Relaxed structures from a DFT study of these cases:
- Ga on In's site with added H near the interface of amorphous HfO2 on amorphous In2O3
- Ga on In's site near the interface of amorphous HfO2 on amorphous In2O3

They can include metastable forms and reference structures, such as a clean host or a free molecule. Learned potentials proposed many of the starting structures, and made any amorphous part.

A periodic cell (GaHf40In51O158, charge +2), relaxed in HSE06:
250
Lattice="11 0 0 0 11 0 0 0 26.2338" pbc="T T T"
O 10.877 9.52 0.043
Hf 5.505 5.565 0.328
O 9.511 7.213 0.342
Hf 7.706 8.149 0.282
O 5.791 9.491 0.302
O 10.961 4.556 0.43
O 1.056 0.879 0.559
O 3.802 6.497 0.559
In 9.824 0.25 0.656
O 7.744 0.849 0.742
In 1.736 5.71 0.712
O 2.71 3.698 0.99
O 2.756 9.77 1.114
In 5.749 0.377 1.417
In 0.765 2.892 1.355
In 4.224 8.349 1.389
O 3.813 1.331 1.622
O 6.449 7.19 1.643
O 8.63 9.357 1.748
O 9.903 1.992 1.912
In 10.704 8.396 1.943
In 7.959 2.908 2.026
O 5.599 4.653 2.089
O 1.498 7.355 2.1
In 2.13 0.221 2.462
O 6.156 2.061 2.641
In 4.245 3.124 2.695
O 8.322 4.792 2.911
O 1.044 4.876 2.878
O 0.212 10.255 3.074
O 1.366 2.034 3.26
O 5.661 10.283 3.299
In 6.608 5.945 3.41
O 4.191 7.662 3.383
In 7.471 9.262 3.421
In 10.164 5.401 3.579
In 2.364 6.566 3.796
O 10.087 7.509 3.798
In 10.317 1.553 3.939
O 8.288 2.123 4.139
O 3.55 4.559 4.155
O 7.214 7.586 4.495
O 2.678 10.668 4.52
In 6.384 1.047 4.598
In 1.644 3.689 4.595
O 4.42 2.061 4.676
O 10.509 3.537 4.807
In 4.207 9.145 4.858
In 0.79 9.679 5.019
O 7.877 10.516 5.026
O 2.234 8.158 5.313
O 6.442 5.027 5.39
O 1.378 5.669 5.548
In 8.313 3.634 5.591
O 9.211 5.551 5.621
O 10.719 0.57 5.695
In 8.993 7.584 5.681
In 4.814 3.765 5.83
In 3.264 0.955 6.143
O 5.08 10.708 6.215
O 6.733 2.4 6.291
O 1.915 2.646 6.382
O 10.364 9.009 6.468
O 4.643 7.952 6.627
In 9.006 10.659 6.705
In 10.82 5.017 6.868
In 6.058 6.41 7.046
In 2.672 6.805 6.97
O 4.206 5.263 7.22
O 7.55 8.032 7.173
In 0.391 1.74 7.463
O 4.253 2.395 7.538
O 9.717 3.247 7.457
O 1.944 0.013 7.614
In 5.752 9.439 7.817
In 6.084 1.526 8.061
O 1.548 5.082 8.128
O 10.011 6.484 8.176
O 10.23 0.253 8.345
O 7.48 10.869 8.274
In 3.008 3.737 8.541
O 1.677 7.766 8.502
In 0.476 9.419 8.489
O 7.262 5.413 8.581
In 8.266 7.336 9.047
O 4.789 0.055 9.133
O 5.925 7.912 9.193
O 1.512 2.304 9.338
In 8.789 3.711 9.347
O 6.904 2.733 9.473
In 2.659 0.515 9.578
In 0.585 6.219 9.559
O 9.676 8.98 9.617
In 8.915 0.03 9.972
In 6.09 4.608 10.141
O 4.101 4.337 10.158
O 10.447 4.564 10.199
O 1.424 10.057 10.36
O 9.46 1.961 10.651
Ga 5.335 7.886 10.925
In 5.312 0.422 11.139
In 0.392 2.935 11.123
O 8.074 7.362 11.106
O 3.522 7.457 11.163
O 3.484 1.233 11.397
O 7.769 4.377 11.416
O 0.551 7.127 11.406
O 5.712 6.176 11.629
O 1.753 4.563 11.744
In 9.793 8.297 11.723
O 5.849 9.502 11.682
In 1.993 8.675 11.775
In 3.657 5.44 11.948
O 9.014 10.265 11.952
O 6.96 1.007 12.099
In 8.278 2.639 12.41
In 7.627 6.067 12.675
O 0.905 1.575 12.785
In 0.192 5.517 12.879
O 10.224 3.694 12.95
In 2.947 2.38 13.106
O 4.478 3.76 13.121
O 0.277 9.08 13.205
In 7.258 10.213 13.216
O 9.519 6.87 13.382
In 10.401 10.93 13.406
O 3.148 9.145 13.463
O 6.132 8.461 13.938
O 9.23 1.527 13.994
O 3.741 6.191 14.054
O 7.14 3.214 14.173
O 1.634 3.828 14.311
O 6.699 5.834 14.517
O 3.673 1.012 14.563
Hf 0.094 2.619 14.601
O 8.876 9.393 14.603
O 0.741 6.351 14.747
Hf 4.226 8.055 14.73
Hf 5.46 4.152 14.826
In 2.225 10.483 14.772
O 6.907 0.257 15.085
Hf 10.452 7.958 15.109
O 0.489 0.532 15.18
O 6.285 8.38 15.378
Hf 2.402 5.418 15.515
Hf 7.958 2.09 15.655
O 9.626 3.509 15.697
O 1.211 8.844 15.683
O 3.631 3.825 15.938
O 3.823 9.706 16.073
Hf 4.916 0.61 16.202
O 9.159 6.36 16.199
O 5.904 2.51 16.287
Hf 7.175 6.676 16.394
O 3.337 7.137 16.357
Hf 8.113 9.979 16.481
O 9.19 0.702 16.616
O 0.909 2.47 16.623
O 5.732 5.25 16.689
O 9.868 8.915 16.919
Hf 9.374 4.639 17.324
Hf 0.123 0.829 17.444
O 1.783 5.019 17.387
Hf 2.281 8.545 17.391
O 8.023 3.133 17.529
O 7.279 8.342 17.495
O 6.301 10.78 17.451
O 3.586 1.078 17.591
Hf 2.598 3.095 17.67
O 1.327 10.309 18.006
Hf 6.257 3.925 18.052
O 0.77 7.42 18.118
O 7.653 5.568 18.234
O 4.434 3.323 18.584
O 10.636 4.425 18.786
O 8.543 10.155 18.798
O 10.07 1.542 19.044
O 1.509 1.653 18.968
Hf 10.164 8.59 18.972
Hf 6.557 9.653 19.091
O 3.21 9.039 19.18
Hf 2.925 0.128 19.437
Hf 1.258 5.782 19.362
O 5.829 7.86 19.507
O 2.162 3.864 19.636
O 3.169 6.266 19.613
O 8.982 7.287 19.831
O 4.984 10.733 19.898
O 6.131 4.465 20.09
Hf 0.245 2.911 20.155
Hf 7.131 6.403 20.261
Hf 8.957 0.526 20.437
O 10.536 9.963 20.377
O 7.232 1.777 20.605
Hf 4.119 3.626 20.551
O 0.425 7.49 20.581
Hf 4.025 7.663 20.574
O 3.662 1.663 20.821
O 7.216 10.217 21.033
O 0.311 4.913 21.158
O 1.97 10.7 21.249
O 9.616 2.425 21.345
O 8.461 5.121 21.268
Hf 5.664 0.744 21.551
O 5.462 6.622 21.565
Hf 7.468 3.472 21.843
Hf 0.866 9.088 21.832
Hf 9.9 6.53 21.873
O 1.119 2.457 21.995
O 3.222 4.688 21.975
O 7.816 7.535 22.027
O 5.402 2.824 22.137
O 2.755 8.042 22.091
O 9.294 0.109 22.401
O 10.003 8.504 22.683
O 4.28 10.911 22.743
Hf 2.524 1.072 22.829
Hf 8.035 9.54 22.909
Hf 1.34 4.443 23.001
O 0.673 6.461 23.142
O 6.476 4.774 23.193
Hf 10.255 1.749 23.288
Hf 6.482 6.793 23.429
O 6.788 0.293 23.514
O 8.238 2.748 23.508
Hf 4.445 4.401 23.634
O 6.144 8.825 23.628
O 0.851 0.549 23.801
O 3.037 2.814 23.824
O 9.262 6.242 23.938
O 1.135 8.996 23.901
O 10.788 3.622 23.992
O 4.58 6.426 24.064
Hf 2.6 7.285 24.082
O 2.519 5.211 24.457
Hf 5.026 10.296 24.564
Hf 10.445 7.863 24.75
O 8.546 8.986 24.825
O 3.169 0.462 24.877
O 9.396 1.096 25.026
O 3.493 8.928 24.958
Hf 7.465 1.739 25.109
In 9.43 4.664 25.297
O 4.996 3.91 25.529
O 6.9 6.564 25.45
O 5.513 1.125 25.595
O 1.212 7.245 25.619
Hf 1.766 10.169 25.556
In 3.593 2.272 25.893
O 7.902 3.53 26.166

A periodic cell (GaHf40In51O158, charge +1, net moment 1 μB), relaxed in HSE06:
250
Lattice="11 0 0 0 11 0 0 0 26.2338" pbc="T T T"
O 10.887 9.511 0.049
Hf 5.434 5.594 0.268
O 9.508 7.211 0.328
Hf 7.705 8.168 0.25
O 5.811 9.507 0.27
O 10.968 4.549 0.399
In 9.843 0.252 0.625
O 1.068 0.864 0.566
O 3.759 6.55 0.583
O 7.752 0.848 0.728
In 1.711 5.724 0.727
O 2.701 3.703 0.991
O 2.772 9.726 1.137
In 5.741 0.391 1.379
In 0.761 2.899 1.378
In 4.298 8.365 1.471
O 3.79 1.319 1.598
O 6.401 7.271 1.664
O 8.616 9.338 1.74
O 9.909 1.982 1.892
In 7.959 2.886 1.996
O 5.536 4.69 2.041
In 10.658 8.386 1.953
O 1.425 7.312 2.159
In 2.123 0.192 2.466
O 6.124 2.087 2.601
In 4.206 3.13 2.661
O 0.987 4.811 2.878
O 8.29 4.764 2.922
O 0.185 10.236 3.094
O 5.623 10.254 3.224
O 1.348 1.995 3.276
In 6.573 5.929 3.371
In 7.415 9.196 3.385
O 4.162 7.639 3.457
In 10.135 5.386 3.606
In 2.333 6.526 3.832
O 9.994 7.487 3.797
In 10.29 1.48 3.915
O 8.259 2.055 4.082
O 3.479 4.54 4.148
In 6.339 1.006 4.525
O 7.134 7.552 4.523
O 2.631 10.608 4.527
O 4.356 2.022 4.622
In 1.573 3.651 4.62
O 10.435 3.479 4.791
In 4.163 9.101 4.95
In 0.748 9.637 5.05
O 7.841 10.474 4.954
O 6.392 4.981 5.324
O 2.2 8.107 5.368
In 8.296 3.584 5.528
O 9.168 5.514 5.648
O 1.28 5.626 5.554
O 10.673 0.526 5.699
In 8.921 7.548 5.698
In 4.76 3.731 5.779
In 3.187 0.921 6.128
O 6.686 2.396 6.202
O 5.022 10.689 6.205
O 1.821 2.597 6.405
O 10.296 8.955 6.469
In 8.955 10.624 6.661
O 4.61 7.939 6.76
In 10.742 4.973 6.939
In 6.032 6.338 6.952
In 2.605 6.752 7.02
O 4.172 5.241 7.179
O 7.468 7.898 7.228
O 4.204 2.391 7.443
In 0.327 1.646 7.515
O 9.622 3.177 7.465
O 1.867 10.953 7.613
In 6 1.399 7.858
In 5.683 9.392 7.956
O 1.522 5.046 8.129
O 7.391 10.803 8.067
O 9.973 6.437 8.249
O 10.124 0.178 8.377
In 2.94 3.648 8.518
O 1.609 7.716 8.542
O 7.198 5.292 8.551
In 0.392 9.365 8.553
O 4.698 0.069 9.052
In 8.213 7.267 9.105
O 1.486 2.213 9.345
In 8.728 3.588 9.382
O 6.608 2.49 9.549
O 6.02 8.063 9.506
In 2.654 0.413 9.606
In 0.575 6.131 9.631
O 9.604 8.922 9.675
In 8.748 10.901 10.014
O 4.045 4.219 10.136
O 10.444 4.427 10.112
In 6.021 4.557 10.093
O 1.41 9.985 10.392
O 9.355 1.881 10.638
In 5.496 1.119 10.842
O 6.806 10.462 10.824
In 0.388 2.886 11.132
O 8.116 7.226 11.157
O 3.55 7.386 11.234
Ga 5.394 7.789 11.204
O 3.546 1.253 11.344
O 7.758 4.239 11.311
O 0.524 7.118 11.428
O 1.699 4.635 11.637
O 5.724 5.979 11.629
In 9.774 8.271 11.795
In 2 8.617 11.818
In 3.647 5.349 11.953
O 9.037 10.241 12.083
O 6.8 1.102 12.425
In 8.34 2.595 12.452
In 7.689 5.911 12.671
O 0.957 1.609 12.788
O 10.223 3.691 12.926
In 0.238 5.502 12.936
O 5.776 8.608 12.852
In 2.981 2.284 13.106
O 4.502 3.659 13.073
In 7.164 10.136 13.192
O 0.275 9.015 13.274
O 9.545 6.797 13.419
O 3.147 9.112 13.474
In 10.31 10.811 13.609
O 9.283 1.544 14.039
O 3.941 6.075 14.073
O 7.194 3.273 14.172
O 1.636 3.891 14.265
O 6.734 5.843 14.479
O 3.67 0.989 14.588
Hf 0.138 2.625 14.596
Hf 4.48 8.053 14.606
O 8.867 9.339 14.636
Hf 5.458 4.191 14.782
O 0.802 6.365 14.776
In 2.252 10.422 14.769
O 6.921 0.246 15.094
O 0.534 0.529 15.187
Hf 10.468 7.92 15.154
Hf 2.484 5.455 15.507
O 6.251 8.348 15.454
Hf 7.974 2.107 15.662
O 9.666 3.54 15.697
O 1.202 8.848 15.721
O 3.645 3.805 15.908
O 3.875 9.713 16.044
Hf 4.942 0.583 16.187
O 9.163 6.424 16.209
O 5.927 2.527 16.267
O 3.397 7.18 16.251
Hf 7.127 6.778 16.358
Hf 8.093 9.961 16.489
O 9.194 0.697 16.605
O 0.937 2.462 16.604
O 5.735 5.287 16.651
O 9.925 8.998 16.938
Hf 9.368 4.688 17.303
Hf 2.357 8.54 17.338
Hf 0.148 0.808 17.427
O 1.86 5.04 17.381
O 8.037 3.162 17.516
O 6.309 10.744 17.465
O 3.639 1.091 17.602
Hf 2.622 3.091 17.643
O 7.461 8.332 17.634
Hf 6.262 3.957 18.01
O 1.418 10.333 17.971
O 0.808 7.436 18.11
O 7.641 5.587 18.24
O 4.444 3.361 18.563
O 10.659 4.448 18.747
O 8.564 10.205 18.828
O 10.093 1.548 19.029
O 1.525 1.653 18.951
Hf 10.17 8.586 18.952
Hf 6.595 9.64 19.105
O 3.227 9.014 19.181
Hf 1.284 5.795 19.338
Hf 2.945 0.117 19.403
O 5.836 7.849 19.515
O 2.169 3.861 19.623
O 3.205 6.237 19.63
O 9.042 7.246 19.861
O 4.994 10.719 19.897
Hf 0.261 2.922 20.124
O 6.145 4.463 20.08
Hf 7.15 6.395 20.231
Hf 8.974 0.541 20.421
O 10.571 9.957 20.353
Hf 4.125 3.64 20.527
O 7.243 1.774 20.599
O 0.468 7.489 20.585
Hf 4.041 7.654 20.579
O 3.684 1.671 20.798
O 7.218 10.221 21.045
O 0.323 4.923 21.142
O 1.998 10.695 21.24
O 9.629 2.443 21.327
O 8.46 5.126 21.28
Hf 5.662 0.748 21.526
O 5.481 6.607 21.587
Hf 7.473 3.471 21.826
Hf 9.911 6.539 21.846
Hf 0.886 9.089 21.819
O 1.128 2.46 21.977
O 3.229 4.686 21.971
O 7.827 7.555 22.01
O 5.408 2.833 22.127
O 2.776 8.024 22.108
O 9.314 0.109 22.382
O 10.02 8.51 22.674
O 4.295 10.92 22.738
Hf 2.527 1.066 22.812
Hf 8.047 9.543 22.894
Hf 1.342 4.449 22.984
O 6.496 4.754 23.215
O 0.653 6.455 23.164
Hf 10.268 1.753 23.262
Hf 6.533 6.771 23.423
O 6.805 0.28 23.518
O 8.246 2.734 23.487
Hf 4.458 4.389 23.614
O 6.166 8.805 23.642
O 0.856 0.549 23.777
O 3.044 2.805 23.817
O 9.222 6.256 23.925
O 1.149 8.99 23.901
O 10.788 3.628 23.97
O 4.627 6.399 24.131
Hf 2.621 7.281 24.093
O 2.529 5.212 24.438
Hf 5.042 10.29 24.55
Hf 10.454 7.857 24.736
O 8.57 9 24.82
O 3.167 0.444 24.875
O 3.511 8.925 24.945
O 9.409 1.093 25.005
Hf 7.476 1.728 25.084
In 9.427 4.667 25.274
O 4.97 3.907 25.526
O 6.909 6.558 25.476
O 5.513 1.138 25.572
O 1.224 7.26 25.626
Hf 1.791 10.135 25.57
In 3.572 2.263 25.878
O 7.918 3.514 26.144

A periodic cell (GaHf40In51O158, charge +1, net moment 1 μB), relaxed in HSE06:
250
Lattice="11 0 0 0 11 0 0 0 26.2338" pbc="T T T"
O 10.863 9.506 0.027
O 9.516 7.184 0.321
Hf 7.711 8.113 0.268
O 5.766 9.447 0.318
O 10.974 4.545 0.411
Hf 5.573 5.503 0.364
O 3.863 6.433 0.544
O 1.036 0.872 0.561
In 1.775 5.674 0.604
In 9.817 0.235 0.653
O 7.731 0.84 0.745
O 2.71 3.67 0.992
O 2.713 9.749 1.089
In 4.155 8.315 1.332
In 5.738 0.338 1.424
In 0.755 2.894 1.382
O 3.802 1.298 1.626
O 6.539 7.095 1.637
O 8.631 9.342 1.723
O 9.893 1.975 1.921
In 10.729 8.35 1.909
In 7.943 2.877 2.042
O 5.62 4.599 2.131
O 1.523 7.281 2.051
In 2.109 0.197 2.448
O 6.146 2.015 2.651
In 4.239 3.086 2.707
O 1.03 4.814 2.883
O 8.328 4.742 2.958
O 0.221 10.199 3.06
O 1.357 2 3.273
O 4.197 7.642 3.331
O 5.672 10.256 3.315
In 6.625 5.919 3.436
In 7.494 9.246 3.407
In 10.175 5.376 3.597
In 2.378 6.513 3.763
O 10.089 7.483 3.771
In 10.305 1.529 3.949
O 8.277 2.088 4.147
O 3.54 4.542 4.156
O 7.222 7.581 4.492
O 2.684 10.641 4.514
In 6.381 1.014 4.614
In 1.632 3.66 4.61
O 4.414 2.051 4.681
O 10.493 3.501 4.821
In 4.222 9.12 4.822
In 0.799 9.646 5.01
O 7.894 10.485 5.026
O 2.243 8.115 5.268
O 6.448 5.023 5.416
O 1.359 5.643 5.541
In 8.318 3.619 5.589
O 9.225 5.54 5.636
O 10.723 0.534 5.692
In 8.994 7.569 5.672
In 4.819 3.758 5.834
In 3.264 0.929 6.146
O 5.094 10.706 6.209
O 6.734 2.391 6.29
O 1.909 2.61 6.383
O 10.376 8.976 6.461
O 4.648 7.95 6.589
In 9.013 10.62 6.712
In 10.819 5.005 6.903
In 2.67 6.786 6.946
In 6.044 6.408 7.098
O 4.204 5.257 7.219
O 7.569 8.008 7.187
In 0.386 1.716 7.468
O 4.253 2.393 7.525
O 9.709 3.225 7.459
O 1.943 10.986 7.617
In 5.74 9.421 7.823
In 6.079 1.509 8.048
O 1.565 5.058 8.125
O 10.063 6.488 8.203
O 10.229 0.23 8.347
O 7.473 10.846 8.268
O 1.701 7.742 8.49
In 0.482 9.381 8.506
In 3.013 3.711 8.557
O 7.284 5.37 8.587
In 8.306 7.294 9.043
O 4.775 0.056 9.104
O 5.856 7.822 9.135
O 1.508 2.283 9.339
In 8.772 3.68 9.353
O 6.879 2.69 9.499
In 2.646 0.488 9.588
In 0.649 6.18 9.599
O 9.671 8.979 9.612
In 8.902 0.014 9.974
O 4.104 4.311 10.167
O 10.447 4.535 10.157
In 6.092 4.591 10.155
O 1.435 10.018 10.372
O 9.44 1.945 10.653
Ga 5.306 7.86 10.898
In 5.324 0.462 11.104
In 0.382 2.939 11.126
O 8.075 7.35 11.084
O 3.5 7.417 11.168
O 3.479 1.219 11.392
O 7.773 4.389 11.419
O 0.537 7.155 11.403
O 5.858 9.515 11.504
O 5.705 6.155 11.613
O 1.721 4.645 11.673
In 9.785 8.304 11.72
In 2.012 8.666 11.829
In 3.66 5.419 11.975
O 8.987 10.256 11.958
O 6.94 0.988 12.141
In 8.247 2.644 12.412
In 7.597 6.113 12.692
O 0.898 1.584 12.765
O 10.221 3.701 12.927
In 0.174 5.53 12.875
In 2.946 2.337 13.126
O 4.461 3.725 13.1
O 0.268 9.102 13.211
In 7.206 10.159 13.221
O 9.517 6.89 13.376
In 10.371 10.942 13.404
O 3.194 9.098 13.497
O 6.074 8.411 13.59
O 9.217 1.552 13.983
O 7.082 3.232 14.148
O 3.921 6.094 14.154
O 1.629 3.833 14.279
O 3.648 0.989 14.574
Hf 0.084 2.63 14.592
O 6.795 5.825 14.573
O 8.822 9.368 14.608
O 0.766 6.374 14.706
Hf 5.419 4.229 14.815
Hf 4.375 8.058 14.813
In 2.217 10.428 14.768
O 6.869 0.277 15.092
O 0.484 0.529 15.15
Hf 10.438 7.972 15.107
Hf 2.408 5.441 15.514
Hf 7.921 2.134 15.632
O 9.614 3.562 15.659
O 1.201 8.809 15.667
O 6.145 8.311 15.786
O 3.605 3.823 15.939
O 3.797 9.725 16.088
Hf 4.897 0.596 16.196
O 9.216 6.459 16.243
O 5.887 2.528 16.302
Hf 7.157 6.738 16.444
O 3.291 7.143 16.366
Hf 8.083 10.009 16.47
O 9.136 0.749 16.583
O 0.866 2.452 16.615
O 5.704 5.289 16.701
O 9.987 9.195 16.868
Hf 9.374 4.674 17.297
Hf 0.086 0.784 17.41
O 1.731 5.022 17.366
Hf 2.218 8.524 17.39
O 6.244 10.665 17.438
O 8.016 3.173 17.496
O 3.621 1.122 17.615
Hf 2.562 3.1 17.66
O 7.746 8.319 17.717
O 1.441 10.381 17.908
Hf 6.229 3.936 18.025
O 0.648 7.449 18.119
O 7.641 5.568 18.245
O 4.392 3.38 18.576
O 10.6 4.42 18.786
Hf 9.921 8.573 18.838
O 8.486 10.308 18.801
O 10.067 1.531 19.042
O 1.491 1.657 18.954
Hf 6.56 9.637 19.107
O 3.158 9.034 19.18
Hf 2.906 0.128 19.392
Hf 1.195 5.796 19.364
O 5.815 7.818 19.393
O 2.125 3.872 19.637
O 3.115 6.274 19.573
O 8.997 7.191 19.911
O 4.964 10.697 19.904
Hf 0.229 2.901 20.142
O 6.114 4.438 20.091
Hf 7.113 6.371 20.243
O 10.484 9.874 20.262
Hf 8.942 0.543 20.433
Hf 4.087 3.621 20.543
Hf 3.999 7.663 20.514
O 7.208 1.76 20.614
O 0.443 7.403 20.618
O 3.653 1.656 20.803
O 7.192 10.198 21.048
O 0.274 4.876 21.175
O 1.914 10.713 21.221
O 9.596 2.418 21.35
O 8.418 5.095 21.29
Hf 5.634 0.729 21.542
O 5.447 6.641 21.512
Hf 0.824 9.06 21.743
Hf 7.428 3.458 21.85
Hf 9.883 6.497 21.852
O 1.097 2.437 21.994
O 3.195 4.683 21.98
O 7.782 7.533 22.034
O 2.746 8.05 22.041
O 5.37 2.809 22.147
O 9.32 0.072 22.384
O 9.989 8.476 22.652
O 4.257 10.898 22.741
Hf 2.493 1.051 22.814
Hf 8.031 9.518 22.9
Hf 1.32 4.419 23.007
O 6.431 4.771 23.188
O 0.672 6.436 23.157
Hf 10.236 1.736 23.286
Hf 6.425 6.796 23.397
O 6.776 0.29 23.52
O 8.215 2.745 23.519
Hf 4.416 4.386 23.64
O 6.13 8.825 23.637
O 0.837 0.559 23.831
O 3.004 2.8 23.822
O 1.116 9.001 23.84
O 9.269 6.222 23.938
O 10.77 3.6 23.998
O 4.517 6.43 23.971
Hf 2.575 7.287 24.016
O 2.488 5.199 24.491
Hf 5.008 10.286 24.558
Hf 10.444 7.842 24.713
O 8.551 8.965 24.811
O 3.155 0.446 24.872
O 3.472 8.912 24.937
O 9.369 1.082 25.024
Hf 7.443 1.726 25.109
In 9.419 4.653 25.3
O 6.865 6.56 25.414
O 4.989 3.888 25.529
Hf 1.734 10.15 25.517
O 5.497 1.099 25.608
O 1.228 7.285 25.601
In 3.573 2.245 25.893
O 7.871 3.541 26.183

A periodic cell (GaHf40In51O158), relaxed in HSE06:
250
Lattice="11 0 0 0 11 0 0 0 26.2338" pbc="T T T"
O 10.906 9.511 0.041
Hf 7.727 8.187 0.231
O 5.846 9.527 0.24
Hf 5.472 5.608 0.27
O 9.524 7.204 0.308
O 10.995 4.549 0.358
In 9.846 0.253 0.622
O 1.075 0.853 0.576
O 3.803 6.573 0.579
O 7.749 0.888 0.723
In 1.747 5.712 0.697
O 2.71 3.707 0.995
O 2.808 9.701 1.149
In 5.743 0.413 1.363
In 0.753 2.911 1.413
In 4.373 8.382 1.491
O 3.787 1.321 1.584
O 6.441 7.282 1.638
O 8.687 9.382 1.674
O 9.916 1.974 1.904
In 10.719 8.363 1.945
In 7.96 2.898 1.995
O 5.547 4.733 2.057
O 1.468 7.238 2.183
In 2.142 0.176 2.475
O 6.108 2.114 2.587
In 4.2 3.169 2.636
O 0.937 4.701 2.841
O 8.215 4.725 3.133
O 0.273 10.138 3.103
O 5.686 10.233 3.153
O 1.337 1.95 3.302
In 7.531 9.263 3.347
In 6.435 6.059 3.431
O 4.295 7.613 3.474
In 10.166 5.372 3.643
O 9.989 7.447 3.746
In 2.421 6.531 3.853
In 10.277 1.489 3.959
O 8.253 2.04 4.026
O 3.456 4.636 4.123
In 6.333 1.022 4.491
O 4.263 2.165 4.549
O 7.199 7.652 4.5
O 2.724 10.546 4.493
In 1.592 3.628 4.612
O 10.426 3.469 4.829
O 7.979 10.531 4.874
In 4.327 9.119 4.983
In 0.865 9.603 5.075
In 8.143 3.733 5.272
O 6.325 5.146 5.372
O 2.318 8.049 5.408
O 1.219 5.594 5.526
O 10.764 0.46 5.675
O 9.186 5.491 5.713
In 8.947 7.514 5.671
In 4.756 3.806 5.771
In 3.22 0.947 6.043
O 5.14 10.936 5.981
O 6.642 2.527 6.095
O 1.813 2.556 6.399
O 10.391 8.858 6.445
In 9.066 10.561 6.605
O 4.851 8.14 6.746
In 10.735 4.743 6.942
In 2.496 6.63 7.021
O 4.14 5.29 7.181
In 5.972 6.385 7.19
O 7.635 7.797 7.327
O 4.237 2.404 7.393
O 9.739 2.934 7.51
O 1.944 10.878 7.518
In 0.384 1.497 7.553
In 6.012 1.329 7.677
O 7.484 10.831 7.893
O 1.535 4.89 8.108
O 10.217 6.332 8.228
In 5.972 9.267 8.199
O 10.215 10.947 8.401
In 2.929 3.498 8.526
O 7.308 5.062 8.568
In 0.395 9.124 8.589
O 1.734 7.571 8.665
O 4.734 10.933 8.829
In 8.451 6.915 9.039
O 5.75 7.437 9.24
In 8.698 3.271 9.327
O 1.544 2.05 9.386
In 2.713 0.211 9.504
O 6.652 2.268 9.479
In 0.696 5.892 9.737
O 9.637 8.69 9.72
O 10.36 4.258 10.039
In 8.743 10.656 9.976
O 4.05 4.104 10.115
In 6.039 4.367 10.087
O 6.812 9.781 10.23
O 1.439 9.847 10.377
In 5.719 0.549 10.66
O 9.339 1.633 10.66
Ga 6.095 7.65 11.02
In 0.365 2.809 11.125
O 7.952 7.078 11.085
O 3.758 0.842 11.207
O 7.742 4.013 11.297
O 0.427 7.049 11.443
O 1.625 4.648 11.455
O 5.725 5.844 11.619
In 9.657 8.143 11.825
In 3.637 5.159 11.935
In 1.879 8.573 11.932
O 3.408 7.217 12.103
O 8.893 10.089 12.126
O 6.715 0.848 12.398
In 8.216 2.331 12.412
O 5.8 8.585 12.583
In 7.728 5.591 12.678
O 1.146 1.679 12.774
In 3.239 1.876 12.879
O 10.191 3.612 12.864
O 4.467 3.478 13.018
In 0.233 5.448 12.973
O 0.144 8.93 13.313
O 9.445 6.666 13.363
In 7.068 10.03 13.401
O 3.101 9.298 13.516
In 10.196 10.712 13.68
O 9.282 1.507 14.033
Hf 4.359 7.778 14
O 7.155 3.216 14.118
O 4.011 5.731 14.142
O 1.462 4.097 14.265
O 6.709 5.741 14.432
Hf 0.157 2.635 14.535
O 3.781 0.963 14.64
O 8.778 9.322 14.733
Hf 5.349 4.131 14.766
O 0.746 6.452 14.807
In 2.284 10.481 14.932
O 0.516 0.549 15.146
O 5.97 8.254 15.112
O 6.925 0.264 15.2
Hf 10.427 7.921 15.216
Hf 2.434 5.471 15.516
Hf 7.968 2.181 15.657
O 9.661 3.581 15.664
O 1.101 8.941 15.778
O 3.557 3.761 15.912
O 3.271 7.33 15.935
O 9.043 6.494 16.157
Hf 6.953 6.87 16.187
Hf 4.937 0.633 16.317
O 5.916 2.602 16.293
O 3.714 9.964 16.462
O 9.232 0.796 16.63
O 0.957 2.491 16.566
O 5.645 5.355 16.615
Hf 8.138 10.08 16.609
O 9.867 8.98 17.007
Hf 9.328 4.779 17.253
Hf 2.388 8.574 17.286
Hf 0.152 0.877 17.446
O 1.891 5.118 17.415
O 7.186 8.466 17.439
O 8.022 3.255 17.489
O 6.371 10.953 17.592
O 3.654 1.258 17.726
Hf 2.603 3.133 17.666
Hf 6.237 4.059 17.985
O 1.33 10.341 18.047
O 0.799 7.453 18.118
O 7.589 5.67 18.215
O 4.408 3.553 18.562
O 10.63 4.505 18.71
O 8.551 10.182 18.843
O 10.057 1.586 19.039
O 1.477 1.695 18.961
Hf 10.252 8.635 18.994
Hf 6.549 9.677 19.117
O 3.175 9.005 19.204
Hf 1.273 5.837 19.338
Hf 2.907 0.13 19.39
O 5.831 7.872 19.514
O 2.13 3.894 19.652
O 3.205 6.243 19.665
O 9.041 7.307 19.824
O 4.946 10.706 19.925
Hf 0.22 2.98 20.119
O 6.168 4.486 20.091
Hf 7.159 6.423 20.204
Hf 8.953 0.567 20.429
O 10.559 10.021 20.413
Hf 4.108 3.7 20.528
O 7.225 1.802 20.608
O 0.474 7.549 20.605
Hf 4.033 7.685 20.582
O 3.688 1.719 20.774
O 7.198 10.255 21.043
O 0.293 4.976 21.145
O 2.007 10.738 21.241
O 9.599 2.488 21.331
O 8.459 5.172 21.28
Hf 5.633 0.792 21.515
O 5.49 6.629 21.577
Hf 7.465 3.51 21.817
Hf 9.904 6.588 21.848
Hf 0.897 9.143 21.849
O 1.111 2.508 21.969
O 3.219 4.726 21.992
O 7.84 7.6 22
O 5.393 2.875 22.134
O 2.784 8.059 22.122
O 9.276 0.162 22.392
O 10.03 8.555 22.689
O 4.287 10.97 22.745
Hf 2.51 1.106 22.809
Hf 8.042 9.576 22.895
Hf 1.332 4.488 22.986
O 6.497 4.779 23.221
O 0.655 6.492 23.179
Hf 10.254 1.793 23.259
Hf 6.533 6.798 23.398
O 6.803 0.308 23.532
O 8.231 2.774 23.494
Hf 4.46 4.409 23.622
O 6.166 8.833 23.626
O 0.832 0.571 23.732
O 3.033 2.832 23.825
O 9.226 6.289 23.91
O 1.171 9.017 23.916
O 10.773 3.667 23.956
O 4.627 6.422 24.111
Hf 2.64 7.305 24.098
O 2.521 5.235 24.461
Hf 5.047 10.317 24.543
Hf 10.475 7.882 24.734
O 8.585 9.03 24.814
O 3.146 0.458 24.873
O 3.536 8.942 24.941
O 9.41 1.133 25.013
Hf 7.473 1.76 25.082
In 9.43 4.711 25.275
O 4.972 3.927 25.532
O 6.921 6.586 25.451
O 5.504 1.167 25.563
O 1.252 7.296 25.644
Hf 1.819 10.125 25.606
In 3.565 2.272 25.877
O 7.916 3.566 26.166
